Relaxed structures: amorphous Al0.8B0.2O0.33N0.78 on GaN

The learned potential PET-MAD made the insulator by melting and quenching. DFT then relaxed each cell, the stacks only partly.

A periodic stack with two interfaces, and hydrogen caps where the channel is cut (Al60B15Ga120H18N183O27), relaxed in r2SCAN:
423
Lattice="9.5674 5.5237 0 -9.5674 5.5237 0 0 0 48.5479" pbc="T T T"
Ga 1.605 2.787 0.005
Ga -9.548 5.514 0.027
Ga 3.171 5.543 0.027
Ga 6.425 5.56 0.001
Ga -4.792 2.81 0.092
Ga -6.395 5.579 0.125
N -3.196 1.869 0.649
N -1.589 4.585 0.596
N 4.805 4.646 0.588
N -3.163 7.386 0.642
N 0.029 7.386 0.581
N 3.18 7.386 0.62
N 0.019 1.834 0.661
N 3.219 1.915 0.678
N -4.779 4.637 0.682
N 1.584 4.626 0.663
N -1.58 10.13 0.658
N 1.585 10.116 0.665
Ga -3.185 1.845 2.605
Ga 0.005 1.841 2.599
Ga 3.196 1.86 2.606
Ga -4.774 4.614 2.611
Ga -1.595 4.603 2.563
Ga 1.586 4.605 2.596
Ga 4.788 4.604 2.573
Ga -3.185 7.369 2.575
Ga 0.005 7.37 2.552
Ga 3.179 7.369 2.589
Ga -1.591 10.12 2.596
Ga 1.588 10.119 2.606
N 0 0 3.237
N -4.784 2.762 3.237
N -1.595 2.762 3.237
N 1.595 2.762 3.237
N 4.784 2.762 3.237
N -6.378 5.524 3.237
N -3.189 5.524 3.237
N 0 5.524 3.237
N 3.189 5.524 3.237
N 6.378 5.524 3.237
N -1.595 8.286 3.237
N 1.595 8.286 3.237
Ga 0 0 5.194
Ga -4.784 2.762 5.194
Ga -1.595 2.762 5.194
Ga 1.595 2.762 5.194
Ga 4.784 2.762 5.194
Ga -6.378 5.524 5.194
Ga -3.189 5.524 5.194
Ga 0 5.524 5.194
Ga 3.189 5.524 5.194
Ga 6.378 5.524 5.194
Ga -1.595 8.286 5.194
Ga 1.595 8.286 5.194
N -3.189 1.841 5.835
N 0 1.841 5.835
N 3.189 1.841 5.835
N -7.973 4.603 5.835
N -4.784 4.603 5.835
N -1.595 4.603 5.835
N 1.595 4.603 5.835
N 4.784 4.603 5.835
N 7.973 4.603 5.835
N -3.189 7.365 5.835
N 0 7.365 5.835
N 3.189 7.365 5.835
Ga -3.189 1.841 7.792
Ga 0 1.841 7.792
Ga 3.189 1.841 7.792
Ga -7.973 4.603 7.792
Ga -4.784 4.603 7.792
Ga -1.595 4.603 7.792
Ga 1.595 4.603 7.792
Ga 4.784 4.603 7.792
Ga 7.973 4.603 7.792
Ga -3.189 7.365 7.792
Ga 0 7.365 7.792
Ga 3.189 7.365 7.792
N 0 0 8.432
N -4.784 2.762 8.432
N -1.595 2.762 8.432
N 1.595 2.762 8.432
N 4.784 2.762 8.432
N -6.378 5.524 8.432
N -3.189 5.524 8.432
N 0 5.524 8.432
N 3.189 5.524 8.432
N 6.378 5.524 8.432
N -1.595 8.286 8.432
N 1.595 8.286 8.432
Ga 0 0 10.389
Ga -4.784 2.762 10.389
Ga -1.595 2.762 10.389
Ga 1.595 2.762 10.389
Ga 4.784 2.762 10.389
Ga -6.378 5.524 10.389
Ga -3.189 5.524 10.389
Ga 0 5.524 10.389
Ga 3.189 5.524 10.389
Ga 6.378 5.524 10.389
Ga -1.595 8.286 10.389
Ga 1.595 8.286 10.389
N -3.189 1.841 11.029
N 0 1.841 11.029
N 3.189 1.841 11.029
N -7.973 4.603 11.029
N -4.784 4.603 11.029
N -1.595 4.603 11.029
N 1.595 4.603 11.029
N 4.784 4.603 11.029
N 7.973 4.603 11.029
N -3.189 7.365 11.029
N 0 7.365 11.029
N 3.189 7.365 11.029
H -3.189 1.841 12.049
H 0 1.841 12.049
H 3.189 1.841 12.049
H -7.973 4.603 12.049
H -1.595 4.603 12.049
H 4.784 4.603 12.049
H -3.189 7.365 12.049
H 0 7.365 12.049
H 3.189 7.365 12.049
H -3.189 1.841 16.009
H 0 1.841 16.009
H 3.189 1.841 16.009
H -7.973 4.603 16.009
H -1.595 4.603 16.009
H 4.784 4.603 16.009
H -3.189 7.365 16.009
H 0 7.365 16.009
H 3.189 7.365 16.009
N -3.189 1.841 17.029
N 0 1.841 17.029
N 3.189 1.841 17.029
N -7.973 4.603 17.029
N -4.784 4.603 17.029
N -1.595 4.603 17.029
N 1.595 4.603 17.029
N 4.784 4.603 17.029
N 7.973 4.603 17.029
N -3.189 7.365 17.029
N 0 7.365 17.029
N 3.189 7.365 17.029
Ga 0 0 17.669
Ga -4.784 2.762 17.669
Ga -1.595 2.762 17.669
Ga 1.595 2.762 17.669
Ga 4.784 2.762 17.669
Ga -6.378 5.524 17.669
Ga -3.189 5.524 17.669
Ga 0 5.524 17.669
Ga 3.189 5.524 17.669
Ga 6.378 5.524 17.669
Ga -1.595 8.286 17.669
Ga 1.595 8.286 17.669
N 0 0 19.626
N -4.784 2.762 19.626
N -1.595 2.762 19.626
N 1.595 2.762 19.626
N 4.784 2.762 19.626
N -6.378 5.524 19.626
N -3.189 5.524 19.626
N 0 5.524 19.626
N 3.189 5.524 19.626
N 6.378 5.524 19.626
N -1.595 8.286 19.626
N 1.595 8.286 19.626
Ga -3.189 1.841 20.266
Ga 0 1.841 20.266
Ga 3.189 1.841 20.266
Ga -7.973 4.603 20.266
Ga -4.784 4.603 20.266
Ga -1.595 4.603 20.266
Ga 1.595 4.603 20.266
Ga 4.784 4.603 20.266
Ga 7.973 4.603 20.266
Ga -3.189 7.365 20.266
Ga 0 7.365 20.266
Ga 3.189 7.365 20.266
N -3.189 1.841 22.223
N 0 1.841 22.223
N 3.189 1.841 22.223
N -7.973 4.603 22.223
N -4.784 4.603 22.223
N -1.595 4.603 22.223
N 1.595 4.603 22.223
N 4.784 4.603 22.223
N 7.973 4.603 22.223
N -3.189 7.365 22.223
N 0 7.365 22.223
N 3.189 7.365 22.223
Ga 0 0 22.863
Ga -4.784 2.762 22.863
Ga -1.595 2.762 22.863
Ga 1.595 2.762 22.863
Ga 4.784 2.762 22.863
Ga -6.378 5.524 22.863
Ga -3.189 5.524 22.863
Ga 0 5.524 22.863
Ga 3.189 5.524 22.863
Ga 6.378 5.524 22.863
Ga -1.595 8.286 22.863
Ga 1.595 8.286 22.863
N 0 0 24.82
N -4.784 2.762 24.82
N -1.595 2.762 24.82
N 1.595 2.762 24.82
N 4.784 2.762 24.82
N -6.378 5.524 24.82
N -3.189 5.524 24.82
N 0 5.524 24.82
N 3.189 5.524 24.82
N 6.378 5.524 24.82
N -1.595 8.286 24.82
N 1.595 8.286 24.82
Ga -3.18 1.841 25.437
Ga 4.789 4.594 25.44
Ga -3.187 7.364 25.439
Ga 3.183 7.363 25.443
Ga -0.008 1.836 25.509
Ga -7.972 4.611 25.502
Ga -4.784 4.613 25.482
Ga -1.604 4.605 25.459
Ga 1.59 4.591 25.457
Ga 7.976 4.606 25.471
Ga -6.377 7.363 25.508
Ga 0.004 7.372 25.457
N -3.171 1.842 27.346
N -3.171 7.349 27.346
N -1.609 4.635 27.399
N 1.558 4.555 27.422
N 4.784 4.558 27.361
N 3.172 7.336 27.374
N 0.018 7.379 27.422
N -1.597 10.122 27.422
N -0.03 1.812 27.484
N -7.968 4.62 27.481
N -4.788 4.606 27.464
N -6.379 7.345 27.501
Ga 4.798 8.252 27.933
Ga -0.019 5.531 27.954
Ga 3.197 5.46 27.959
Ga 6.344 5.542 28.006
Ga -1.599 8.279 28.015
Ga 1.564 2.704 28.133
Ga -1.625 2.796 28.134
Ga -3.196 5.547 28.09
Ga -4.737 8.253 28.084
Ga 1.616 8.296 28.1
Ga -6.375 5.508 28.179
Ga -0.02 11.021 28.151
O 4.702 7.888 29.757
N -1.998 3.098 29.926
N 3.195 5.304 29.885
N 6.281 5.596 29.91
N -4.265 8.281 29.948
N 1.421 2.888 30.04
O -0.021 5.563 29.957
N -3.123 5.992 30.038
N 1.714 8.137 30.009
N -1.671 8.197 30.017
O -0.221 10.729 30.011
O -6.279 5.36 30.082
B -3.027 7.517 30.071
Al 3.226 7.087 30.372
Al -3.228 1.917 30.529
Al 4.847 4.491 30.532
Al 1.563 4.647 30.496
Al 7.703 4.555 30.527
Al -1.767 4.74 30.659
Al 0.039 7.48 30.717
B 1.176 2.13 31.118
Al -4.751 5.759 31.093
Al 2.619 9.472 31.206
Al 0.022 10.936 31.889
N -5.223 4.15 32.086
N 0.92 1.449 32.224
O 1.622 4.964 32.212
N 7.869 5.096 32.241
N 3.423 7.395 32.172
B 4.612 8.226 32.279
O 1.273 9.719 32.329
N -3.58 2.149 32.398
N 4.8 4.651 32.391
O 0.023 7.043 32.351
N -1.689 4.833 32.505
N -4.449 6.745 32.711
Al 3.229 5.678 32.837
Al 6.321 5.723 32.914
Al 0.027 5.454 33.039
Al 4.647 2.971 33.277
O 2.895 2.876 33.443
Al -2.746 6.189 33.428
Al -2.594 3.45 33.486
Al -5.204 5.199 33.706
Al 1.95 1.408 33.806
Al 1.6 9.432 34.165
N -6.884 5.378 34.346
N -2.062 7.554 34.38
N -3.587 4.737 34.523
N 2.999 5.48 34.638
N -1.693 2.332 34.711
Al 2.025 3.892 34.653
N 0.333 4.652 34.695
O -0.026 9.113 34.651
N 6.151 5.899 34.795
B 7.05 6.849 34.948
B -1.191 8.532 34.944
O 4.988 3.421 35.069
N 1.392 2.236 35.43
Al 4.635 5.174 35.467
O 2.355 8.471 35.646
Al -0.366 3.057 35.731
Al -3.243 7.98 35.751
B -0.114 5.341 35.935
Al 2.386 6.676 35.969
O -1.837 9.034 36.223
Al -3.084 5.089 36.273
B 1.93 1.342 36.461
N -1.274 4.654 36.479
N 0.659 6.322 36.637
O -8.419 5.637 36.871
N 3.902 6.079 36.937
N -3.523 6.706 36.94
Al 1.895 9.471 37.102
O -6.626 7.114 37.316
N -0.155 2.492 37.585
B 0.076 7.01 37.777
Al -1.249 9.341 37.866
N 0.458 8.471 37.974
O -3.23 4.241 38.204
B 4.325 6.083 38.183
Al 0.171 0.796 38.285
Al -1.483 4.647 38.285
B 0.215 3.215 38.605
N -6.548 4.232 38.626
N 8.195 5.478 38.556
Al -3.106 7.006 38.64
Al -6.437 6.206 38.835
N -0.887 6.34 38.783
O -2.386 8.596 39.084
Al -4.709 4.337 39.249
N 4.876 6.013 39.391
Al 6.712 5.874 39.542
Al 1.519 8.433 39.566
N 1.499 1.03 39.735
N 0.173 3.952 39.725
N -4.603 6.28 39.669
N 1.982 6.671 39.851
O -2.569 2.117 40.181
Al 0.386 5.839 40.168
Al 3.552 6.343 40.72
Al -1.601 9.036 40.725
Al 0.976 2.538 40.786
N -4.726 3.372 40.86
N 0.384 9.103 40.992
B -3.568 2.568 41.127
Al -8.472 5.317 41.197
N 7.136 5.091 41.257
Al -4.112 6.686 41.414
Al -1.677 1.217 41.594
O -2.513 7.661 41.561
B -5.953 3.507 41.719
N 0.065 1.305 41.934
O -6.639 4.84 41.887
N -0.039 6.116 42.002
N 4.158 5.22 42.134
N 1.706 3.491 42.169
N 2.974 7.889 42.267
N -3.179 1.973 42.383
O -3.276 5.408 42.393
O -5.409 7.37 42.442
Al -1.747 6.38 42.559
Al 3.467 3.557 42.687
Al 5.939 5.309 42.742
Al 1.008 7.768 42.665
Al 0.892 4.929 43.153
Al 0.865 2.23 43.348
Al -6.263 5.955 43.358
Al 3.512 6.436 43.479
B -3.643 2.201 43.695
N -0.171 8.847 43.93
B -1.442 9.287 43.852
N 6.85 4.181 44.034
N 1.739 6.329 44.062
O 0.078 3.627 44.218
Al -3.381 4.953 44.21
N -7.727 6.543 44.222
O -1.948 6.122 44.31
O 3.395 3.932 44.359
N 5.154 6.744 44.374
O -3.096 3.212 44.5
N -5.166 5.155 44.599
Al 0.063 9.194 45.843
Al 6.487 3.872 45.896
Al 1.592 6.445 45.887
Al 6.089 7.459 45.928
Al 1.61 0.988 46.012
Al -0.054 3.613 46.002
Al 3.181 3.729 46.023
Al -6.095 3.986 45.985
Al -1.642 6.481 46.033
Al -4.856 6.433 46.103
N 1.73 8.374 46.412
N -0.069 0.044 46.535
B -1.364 0.809 46.531
N 4.838 2.878 46.519
N -0.047 5.513 46.528
N -1.538 8.35 46.52
N -1.489 2.314 46.576
N 1.578 2.807 46.618
N -3.221 5.729 46.598
N 6.818 5.707 46.616
O -4.812 2.889 46.735
O 2.907 5.429 46.697
N -6.458 5.643 46.803
Ga 1.622 8.323 48.429
Ga -1.581 2.733 48.531
Ga -3.19 5.529 48.47
Ga 0.004 5.531 48.488
Ga -4.734 8.307 48.497
Ga -1.583 8.304 48.485

A periodic stack with two interfaces, and hydrogen caps where the channel is cut (Al60B15Ga120H18N183O27), relaxed in r2SCAN:
423
Lattice="9.5674 5.5237 0 -9.5674 5.5237 0 0 0 48.4379" pbc="T T T"
Ga -3.241 5.449 0.049
Ga -1.637 8.25 0.015
Ga -1.666 2.745 0.084
Ga 3.079 5.476 0.139
Ga 6.283 5.518 0.06
Ga 4.719 8.24 0.149
N -0.025 1.828 0.523
N 3.159 1.883 0.56
N 1.506 4.529 0.637
N 4.714 4.547 0.633
N 7.915 4.594 0.582
N -3.243 7.336 0.609
N -0.038 7.342 0.603
N 1.518 10.153 0.612
N -4.876 4.579 0.673
N -1.674 4.559 0.719
N 3.12 7.332 0.687
N 6.329 7.341 0.755
Ga 0.011 1.837 2.534
Ga 3.184 1.859 2.54
Ga -7.985 4.61 2.559
Ga -4.797 4.606 2.613
Ga -1.601 4.6 2.624
Ga 1.572 4.58 2.577
Ga 4.776 4.586 2.593
Ga 7.977 4.607 2.565
Ga -3.202 7.366 2.575
Ga -0.001 7.36 2.567
Ga 3.175 7.365 2.626
Ga 6.377 7.364 2.656
N 0 0 3.237
N -4.784 2.762 3.237
N -1.595 2.762 3.237
N 1.595 2.762 3.237
N 4.784 2.762 3.237
N -6.378 5.524 3.237
N -3.189 5.524 3.237
N 0 5.524 3.237
N 3.189 5.524 3.237
N 6.378 5.524 3.237
N -1.595 8.286 3.237
N 1.595 8.286 3.237
Ga 0 0 5.194
Ga -4.784 2.762 5.194
Ga -1.595 2.762 5.194
Ga 1.595 2.762 5.194
Ga 4.784 2.762 5.194
Ga -6.378 5.524 5.194
Ga -3.189 5.524 5.194
Ga 0 5.524 5.194
Ga 3.189 5.524 5.194
Ga 6.378 5.524 5.194
Ga -1.595 8.286 5.194
Ga 1.595 8.286 5.194
N -3.189 1.841 5.835
N 0 1.841 5.835
N 3.189 1.841 5.835
N -7.973 4.603 5.835
N -4.784 4.603 5.835
N -1.595 4.603 5.835
N 1.595 4.603 5.835
N 4.784 4.603 5.835
N 7.973 4.603 5.835
N -3.189 7.365 5.835
N 0 7.365 5.835
N 3.189 7.365 5.835
Ga -3.189 1.841 7.792
Ga 0 1.841 7.792
Ga 3.189 1.841 7.792
Ga -7.973 4.603 7.792
Ga -4.784 4.603 7.792
Ga -1.595 4.603 7.792
Ga 1.595 4.603 7.792
Ga 4.784 4.603 7.792
Ga 7.973 4.603 7.792
Ga -3.189 7.365 7.792
Ga 0 7.365 7.792
Ga 3.189 7.365 7.792
N 0 0 8.432
N -4.784 2.762 8.432
N -1.595 2.762 8.432
N 1.595 2.762 8.432
N 4.784 2.762 8.432
N -6.378 5.524 8.432
N -3.189 5.524 8.432
N 0 5.524 8.432
N 3.189 5.524 8.432
N 6.378 5.524 8.432
N -1.595 8.286 8.432
N 1.595 8.286 8.432
Ga 0 0 10.389
Ga -4.784 2.762 10.389
Ga -1.595 2.762 10.389
Ga 1.595 2.762 10.389
Ga 4.784 2.762 10.389
Ga -6.378 5.524 10.389
Ga -3.189 5.524 10.389
Ga 0 5.524 10.389
Ga 3.189 5.524 10.389
Ga 6.378 5.524 10.389
Ga -1.595 8.286 10.389
Ga 1.595 8.286 10.389
N -3.189 1.841 11.029
N 0 1.841 11.029
N 3.189 1.841 11.029
N -7.973 4.603 11.029
N -4.784 4.603 11.029
N -1.595 4.603 11.029
N 1.595 4.603 11.029
N 4.784 4.603 11.029
N 7.973 4.603 11.029
N -3.189 7.365 11.029
N 0 7.365 11.029
N 3.189 7.365 11.029
H -3.189 1.841 12.049
H 0 1.841 12.049
H 3.189 1.841 12.049
H -7.973 4.603 12.049
H -1.595 4.603 12.049
H 4.784 4.603 12.049
H -3.189 7.365 12.049
H 0 7.365 12.049
H 3.189 7.365 12.049
H -3.189 1.841 16.009
H 0 1.841 16.009
H 3.189 1.841 16.009
H -7.973 4.603 16.009
H -1.595 4.603 16.009
H 4.784 4.603 16.009
H -3.189 7.365 16.009
H 0 7.365 16.009
H 3.189 7.365 16.009
N -3.189 1.841 17.029
N 0 1.841 17.029
N 3.189 1.841 17.029
N -7.973 4.603 17.029
N -4.784 4.603 17.029
N -1.595 4.603 17.029
N 1.595 4.603 17.029
N 4.784 4.603 17.029
N 7.973 4.603 17.029
N -3.189 7.365 17.029
N 0 7.365 17.029
N 3.189 7.365 17.029
Ga 0 0 17.669
Ga -4.784 2.762 17.669
Ga -1.595 2.762 17.669
Ga 1.595 2.762 17.669
Ga 4.784 2.762 17.669
Ga -6.378 5.524 17.669
Ga -3.189 5.524 17.669
Ga 0 5.524 17.669
Ga 3.189 5.524 17.669
Ga 6.378 5.524 17.669
Ga -1.595 8.286 17.669
Ga 1.595 8.286 17.669
N 0 0 19.626
N -4.784 2.762 19.626
N -1.595 2.762 19.626
N 1.595 2.762 19.626
N 4.784 2.762 19.626
N -6.378 5.524 19.626
N -3.189 5.524 19.626
N 0 5.524 19.626
N 3.189 5.524 19.626
N 6.378 5.524 19.626
N -1.595 8.286 19.626
N 1.595 8.286 19.626
Ga -3.189 1.841 20.266
Ga 0 1.841 20.266
Ga 3.189 1.841 20.266
Ga -7.973 4.603 20.266
Ga -4.784 4.603 20.266
Ga -1.595 4.603 20.266
Ga 1.595 4.603 20.266
Ga 4.784 4.603 20.266
Ga 7.973 4.603 20.266
Ga -3.189 7.365 20.266
Ga 0 7.365 20.266
Ga 3.189 7.365 20.266
N -3.189 1.841 22.223
N 0 1.841 22.223
N 3.189 1.841 22.223
N -7.973 4.603 22.223
N -4.784 4.603 22.223
N -1.595 4.603 22.223
N 1.595 4.603 22.223
N 4.784 4.603 22.223
N 7.973 4.603 22.223
N -3.189 7.365 22.223
N 0 7.365 22.223
N 3.189 7.365 22.223
Ga 0 0 22.863
Ga -4.784 2.762 22.863
Ga -1.595 2.762 22.863
Ga 1.595 2.762 22.863
Ga 4.784 2.762 22.863
Ga -6.378 5.524 22.863
Ga -3.189 5.524 22.863
Ga 0 5.524 22.863
Ga 3.189 5.524 22.863
Ga 6.378 5.524 22.863
Ga -1.595 8.286 22.863
Ga 1.595 8.286 22.863
N 0 0 24.82
N -4.784 2.762 24.82
N -1.595 2.762 24.82
N 1.595 2.762 24.82
N 4.784 2.762 24.82
N -6.378 5.524 24.82
N -3.189 5.524 24.82
N 0 5.524 24.82
N 3.189 5.524 24.82
N 6.378 5.524 24.82
N -1.595 8.286 24.82
N 1.595 8.286 24.82
Ga -4.773 4.6 25.423
Ga 0.009 1.841 25.464
Ga -7.971 4.608 25.465
Ga -1.591 4.608 25.466
Ga 1.599 4.61 25.458
Ga 4.793 4.599 25.489
Ga -6.36 7.374 25.467
Ga -3.176 7.38 25.503
Ga -0.001 7.365 25.474
Ga 3.191 7.375 25.47
Ga 6.377 7.363 25.46
Ga -1.587 10.126 25.496
N -4.714 4.611 27.345
N -3.17 1.851 27.406
N 0.061 1.864 27.414
N -7.917 4.638 27.422
N -1.571 4.621 27.423
N 1.659 4.632 27.386
N 4.848 4.609 27.446
N -6.269 7.386 27.42
N 0.041 7.364 27.414
N 3.225 7.426 27.43
N -3.094 7.409 27.495
N -1.526 10.145 27.457
Ga -1.564 2.752 28.016
Ga 1.695 2.791 28.029
Ga -6.278 5.535 27.981
Ga -3.168 5.554 28.024
Ga 3.252 5.567 28.041
Ga -4.731 2.801 28.058
Ga 0.064 5.531 28.096
Ga 6.439 5.549 28.113
Ga -9.501 5.557 28.102
Ga 1.589 8.308 28.065
Ga -4.683 8.312 28.188
Ga -1.461 8.317 28.198
N 1.812 2.766 29.946
N -5.988 5.405 29.936
N -1.549 2.739 29.958
N 0.03 5.302 29.982
N 6.475 5.616 30.037
N 3.259 5.664 29.957
N 1.52 8.418 30.005
N -4.745 3.055 30.083
B -4.693 4.6 30.118
N -3.322 5.359 30.062
N -9.378 5.629 30.087
N -4.582 8.299 30.19
N -1.241 8.414 30.169
Al -1.58 4.556 30.265
Al 0.147 1.979 30.473
Al 1.692 4.647 30.465
Al -7.721 4.709 30.534
Al -6.168 7.281 30.645
Al 3.159 7.501 30.565
Al 4.867 4.721 30.69
Al 8.081 4.777 30.715
Al -3.084 1.929 30.779
B 0.195 8.187 30.816
Al -2.968 7.32 30.893
O 0.129 2.217 32.22
O 2.026 4.486 32.2
N 0.371 8.251 32.248
O -7.32 4.486 32.28
N -6.811 6.928 32.314
O 2.802 7.45 32.302
N 4.75 5.15 32.421
N -2.703 1.833 32.563
N 7.918 4.869 32.615
N -2.373 7.163 32.579
Al 1.721 2.848 32.833
Al 3.144 5.732 32.935
B 1.819 8.635 32.862
B -7.425 5.825 32.956
Al -1.381 8.633 33.064
Al -0.741 0.935 33.181
Al 6.258 5.683 33.187
Al -1.719 5.96 33.805
N -8.388 5.916 34.047
Al -2.475 2.81 34.072
N 0.059 5.714 34.18
Al 0.52 7.404 34.198
N -2.727 4.618 34.343
N 1.828 8.592 34.321
O 1.507 3.204 34.528
O 2.969 5.632 34.707
N -1.113 1.752 34.834
O -0.99 8.194 34.82
O 6.096 5.679 35.032
Al 0.685 1.805 35.22
Al 1.301 4.867 35.174
Al 1.349 10.032 35.291
O -3.766 2.787 35.356
B -3.496 4.22 35.435
Al 4.413 5.946 35.744
Al 7.672 6.101 36.052
O -5.913 6.964 36.151
N -0.382 10.417 36.43
Al -0.856 8.608 36.641
N -3.922 4.683 36.732
N -7.17 4.564 36.917
O 1.085 4.703 36.871
N 1.288 1.771 36.958
B 2.757 2.015 36.953
Al -5.549 5.47 36.97
N 3.947 7.342 37.138
Al -3.922 2.72 37.221
N 4.382 4.964 37.256
O 6.974 6.98 37.462
N -2.34 8.19 37.585
Al -8.646 5.543 37.659
N 0.707 7.771 37.658
Al 2.529 8.438 37.77
Al 1.283 3.385 37.898
B 3.849 6.115 37.933
N 3.131 2.881 38.089
B 4.224 3.87 38.117
Al -3.37 5.077 38.518
O -5.049 5.942 38.714
B -2.005 7.402 38.738
B 0.608 7.053 38.774
Al -2.731 9.422 38.935
N -3.475 3.313 39.013
O 3.263 5.983 39.166
N 5.029 3.722 39.347
N -2.108 6.104 39.285
Al -2.608 1.639 39.401
O 7.477 5.412 39.445
N -8.636 5.505 39.441
O 0.612 3.535 39.513
Al -5.416 7.529 39.468
O -1.571 8.333 39.828
N 3.012 8.676 39.792
N 0.661 6.54 40.054
Al -4.72 3.036 40.286
Al -7.32 4.744 40.316
Al 8.97 5.592 40.411
O 5.357 6.801 40.443
Al 4.457 5.19 40.521
B -0.151 2.974 40.613
N -1.092 1.918 40.68
Al 1.245 4.803 40.701
Al -1.26 6.858 40.822
Al 2.396 7.138 40.756
N -5.687 7.409 41.224
N 2.825 5.35 41.472
N 0.191 3.694 41.799
N -4.289 3.889 42.027
O 5.411 4.488 42.013
N -6.966 5.327 42.049
N -0.476 10.174 41.969
B -6.154 6.568 42.257
N -2.63 7.666 42.299
Al -4.42 8.217 42.295
B -3.609 2.845 42.57
N -0.687 6.283 42.584
Al -1.035 2.308 42.734
N 2.339 7.715 42.703
Al -8.692 5.344 42.945
Al -1.593 9.141 42.929
N -2.887 1.826 43.02
B -2 6.645 43.115
Al -6.531 3.827 43.234
Al 2.92 5.89 43.233
Al -0.005 4.67 43.32
Al 5.97 5.662 43.286
Al -4.244 5.391 43.453
O 0.224 1.298 43.626
N -5.461 6.931 43.592
Al 0.696 7.239 43.591
N 1.382 5.538 44.199
O -0.433 8.461 44.237
N 6.987 4.45 44.331
N -2.634 6.004 44.26
O 1.719 10.032 44.26
N -0.901 3.443 44.387
O -5.159 4.185 44.383
N 4.408 5.677 44.352
Al 0.076 1.988 45.296
Al 5.513 4.415 45.479
Al -1.138 9.567 45.503
Al -1.728 4.598 45.635
Al -6.182 7.29 45.551
Al 1.394 4.723 45.865
Al -3.105 7.051 45.854
Al -7.916 4.637 45.992
Al 4.104 6.535 45.969
N 1.703 2.735 46.108
Al -4.894 4.422 46.117
N -4.629 8.239 46.223
N -0.052 10.982 46.279
N -6.349 5.579 46.488
N -0.241 5.055 46.603
N -3.3 5.313 46.59
N 5.87 5.884 46.644
B 6.185 7.34 46.572
N 4.9 8.127 46.605
O -1.864 8.257 46.551
O 1.733 8.529 46.607
O -2.142 2.426 46.666
O 2.826 5.561 46.706
Ga 1.561 2.745 48.197
Ga 9.484 5.518 48.252
Ga -4.799 8.27 48.277
Ga -0.108 5.467 48.382
Ga -6.441 5.559 48.425
Ga 1.558 8.281 48.401
